Relaxed surfaces of InAl3Sb4 (P-43m)

Miller indices refer to the conventional cell with roughly a = 6.3 Å. A slab's termination, or an adsorbate's site, needn't be the most stable one. Unless it was free, the lattice is the bulk crystal's, which may come from another functional.

A (110) slab (9 Al, 3 In and 12 Sb atoms), relaxed in r2SCAN+rVV10 with the first 8 atoms held:
24
Lattice="6.2446 0 0 0 8.8312 0 0 0 25.4519" pbc="T T F"
Sb 1.613 4.416 11.586
Sb 1.613 0 11.731
Al 3.122 2.208 11.658
Al 3.122 6.623 11.658
Al 0 0 13.866
Sb 4.632 2.135 13.866
In 0 4.416 13.866
Sb 4.632 6.696 13.866
Sb 1.544 0 6.87
Sb 1.337 4.416 7.048
Al 2.669 2.228 7.775
Al 2.669 6.603 7.775
In 0.101 0 9.329
Al 0.041 4.416 9.393
Sb 4.682 2.274 9.484
Sb 4.682 6.558 9.484
Sb 1.667 0 15.973
Al 3.183 2.208 16.138
Sb 1.66 4.416 16.141
Al 3.183 6.624 16.138
Al 5.778 4.416 17.698
In 5.811 0 17.786
Sb 4.43 2.301 18.507
Sb 4.43 6.53 18.507

A (100) slab (12 Al, 4 In and 16 Sb atoms), relaxed in r2SCAN+rVV10:
32
Lattice="6.2446 0 0 0 12.4892 0 0 0 26.8292" pbc="T T F"
In 4.453 11.795 7.376
Sb 2.106 4.184 8.56
Sb 4.815 7.781 8.565
Sb 1.333 11.182 8.701
Sb 4.185 2.077 8.756
Al 2.997 9.336 9.584
Al 0.084 3.184 10.124
Al 3.306 6.094 10.124
Al 2.914 0.221 10.326
Al 6.155 9.402 10.257
Sb 1.721 7.844 11.656
Sb 4.774 4.611 11.796
Sb 4.491 10.989 11.766
Sb 1.463 1.749 11.923
In 6.196 0.025 13.45
Al 3.175 3.17 13.424
In 0.049 6.27 13.379
Al 3.069 9.415 13.406
Sb 4.781 7.994 14.906
Sb 1.471 10.855 15.034
Sb 1.753 4.744 15.063
Sb 4.524 1.599 15.173
Al 3.331 6.466 16.503
Al 0.089 3.158 16.572
Al 6.161 9.429 16.705
Al 2.938 12.339 16.705
Al 3.248 3.092 17.245
Sb 4.911 4.937 18.129
Sb 2.06 8.322 18.073
Sb 1.43 1.537 18.264
Sb 4.139 10.429 18.269
In 1.791 5.55 19.454

A (210) slab (12 Al, 4 In and 16 Sb atoms), relaxed in r2SCAN+rVV10 with the first 13 atoms held:
32
Lattice="6.2446 0 0 0 13.9634 0 0 0 26.1858" pbc="T T F"
Sb 1.613 7.657 10.73
In 0 2.793 11.359
Al 3.122 9.774 11.359
Sb 1.613 11.892 11.988
Sb 4.632 4.956 12.08
Al 3.122 0 12.755
Al 0 6.982 12.755
Sb 4.632 9.007 13.43
Sb 1.613 2.071 13.523
Al 3.122 4.189 14.152
In 0 11.171 14.152
Sb 1.613 6.307 14.781
Sb 4.632 13.334 14.873
Sb 1.285 13.333 7.783
Sb 1.391 3.757 8.924
Al 2.424 1.374 9.069
Sb 4.696 10.28 9.199
In 5.307 7.199 9.281
Al 3.002 12.261 9.422
Al 6.167 12.423 9.918
Al 3.022 5.517 10.083
Sb 4.523 0.594 10.539
Al 6.211 1.417 15.628
Al 3.216 8.298 15.612
Sb 1.816 10.448 16.205
Sb 4.398 3.304 16.345
In 5.733 5.743 16.552
Al 3.088 12.706 16.996
Al 5.859 10.129 17.621
Sb 1.061 0.336 17.857
Sb 4.495 7.853 17.914
Sb 5.211 12.433 18.71

A (331) slab (24 Al, 8 In and 32 Sb atoms), relaxed in r2SCAN+rVV10 with the first 24 atoms held:
64
Lattice="8.8312 0 0 4.4156 19.2472 0 0 0 26.1709" pbc="T T F"
Sb 8.831 12.223 11.421
Sb 2.281 2.482 11.468
Sb 6.551 2.482 11.468
Sb 4.416 12.19 11.562
Al 4.416 4.052 11.838
In 8.831 4.052 11.838
Al 6.623 13.676 11.838
Al 11.039 13.676 11.838
Sb 2.281 8.56 12.9
Sb 6.551 8.56 12.9
Sb 8.831 18.301 12.853
Sb 4.416 18.268 12.995
Al 2.208 0.507 13.27
Al 6.623 0.507 13.27
Al 4.416 10.13 13.27
In 8.831 10.13 13.27
Sb 4.416 5.132 14.286
Sb 6.551 14.639 14.333
Sb 11.112 14.639 14.333
Sb 8.831 5.098 14.428
Al 2.208 6.585 14.703
Al 6.623 6.585 14.703
Al 4.416 16.208 14.703
In 8.831 16.208 14.703
Sb 2.114 3.247 6.958
Sb 6.718 3.247 6.958
In 4.416 4.41 7.965
Al 8.831 4.378 8.02
Sb 6.727 9.395 8.298
Sb 10.936 9.395 8.298
Sb 4.416 19.091 8.39
Al 2.059 1.42 8.949
Al 6.772 1.42 8.949
Sb 4.416 0.093 9.228
In 4.416 10.55 9.317
Al 8.831 10.508 9.412
Sb 6.679 15.456 9.892
Sb 10.984 15.456 9.892
Sb 8.831 6.163 9.986
Sb 4.416 6.147 10.158
Al 2.2 7.652 10.337
Al 6.631 7.652 10.337
In 4.416 17.114 10.377
Al 8.831 16.934 10.456
Al 6.518 12.403 15.628
Al 11.145 12.403 15.628
Sb 2.142 1.51 15.754
Sb 6.69 1.51 15.754
Sb 4.416 10.86 15.909
Sb 8.831 11.147 16.046
Al 8.831 3.048 16.201
In 4.416 3.088 16.264
Al 6.593 18.378 16.911
Al 11.07 18.378 16.911
Al 8.831 8.622 16.961
Sb 2.375 7.599 17.205
Sb 6.456 7.599 17.205
Sb 4.416 16.902 17.319
Sb 8.831 17.049 17.444
Al 2.171 5.198 18.314
Al 6.661 5.198 18.314
In 4.416 9.406 18.645
Sb 8.831 3.748 18.797
Sb 4.416 3.935 18.985

A (310) slab (36 Al, 12 In and 48 Sb atoms), relaxed in r2SCAN+rVV10:
96
Lattice="12.4892 0 0 0 19.7472 0 0 0 26.2535" pbc="T T F"
Sb 5.244 18.99 7.16
Sb 5.204 9.227 7.311
Sb 1.619 16.972 7.839
Sb 7.494 17.279 7.819
Sb 7.301 7.315 7.948
Sb 1.357 7.169 7.975
Al 2.399 4.822 8.258
Al 2.425 14.541 8.282
In 5.831 1.523 8.584
In 0.561 2.896 8.697
Al 5.871 11.301 8.747
Sb 10.606 4.17 8.894
Al 0.597 12.81 8.903
Sb 10.679 13.828 8.864
Al 3.253 8.671 9.128
Al 3.369 18.525 9.121
Sb 4.74 4.025 9.226
Sb 4.801 13.702 9.16
Al 8.827 8.663 9.589
Al 8.857 18.636 9.608
Al 12.393 5.932 9.924
In 12.431 15.85 9.864
Sb 1.792 0.812 10.133
Al 6.307 6.054 10.129
Sb 1.838 10.8 10.125
In 6.428 15.885 10.075
Sb 7.996 11.045 10.243
Sb 7.893 1.165 10.424
Al 9.554 3.173 11.106
Sb 10.872 7.856 11.064
Al 9.577 13.024 11.136
Sb 10.886 17.854 11.13
Al 3.192 2.89 11.177
Sb 4.62 7.784 11.237
Al 3.261 12.806 11.231
Sb 4.727 17.771 11.284
Sb 1.584 4.954 11.921
Sb 1.609 14.795 12.026
Sb 7.878 5.054 12.058
In 0.082 9.858 12.102
Al 0.103 19.737 12.059
In 6.28 9.843 12.21
Sb 7.91 14.829 12.217
Al 6.299 19.726 12.267
Sb 10.977 1.909 12.986
Sb 4.707 1.917 13.149
Al 3.097 6.81 13.148
Al 9.341 7.013 13.105
Sb 10.951 11.906 13.104
Al 3.14 16.715 13.116
Al 9.384 16.855 13.138
Sb 4.733 11.914 13.268
In 0.035 3.98 14.044
Al 0.054 13.844 13.987
Sb 1.665 18.741 14.037
In 6.327 3.965 14.152
Sb 1.633 8.769 14.196
Al 6.347 13.834 14.195
Sb 7.854 18.775 14.227
Sb 7.829 8.869 14.332
Al 9.506 1.017 15.023
Sb 10.865 6.04 15.016
Sb 10.972 15.799 14.97
Al 3.332 0.799 15.117
Al 3.309 10.65 15.148
Al 9.436 10.933 15.077
Sb 4.641 15.716 15.123
Sb 4.628 5.967 15.19
Sb 1.649 12.658 15.83
Sb 1.751 2.778 16.01
Sb 8.083 3.023 16.129
Al 0.063 7.769 16.124
Sb 8.036 13.011 16.12
In 0.184 17.686 16.178
Al 6.149 7.891 16.33
In 6.186 17.721 16.389
Al 2.613 14.934 16.646
Al 2.582 5.16 16.664
Sb 10.984 9.798 17.028
Sb 11.045 0.121 17.093
Al 9.498 5.152 17.125
Al 9.614 15.045 17.132
Al 6.842 1.013 17.351
Sb 4.361 9.653 17.359
Sb 4.435 19.742 17.389
Al 12.115 2.522 17.506
In 6.806 10.927 17.556
In 12.076 12.3 17.669
Al 8.644 9.001 17.995
Al 8.669 19.029 17.972
Sb 1.057 6.508 18.305
Sb 7.602 6.654 18.278
Sb 1.249 16.291 18.435
Sb 7.863 16.598 18.415
Sb 11.449 4.596 18.942
Sb 11.489 14.58 19.093
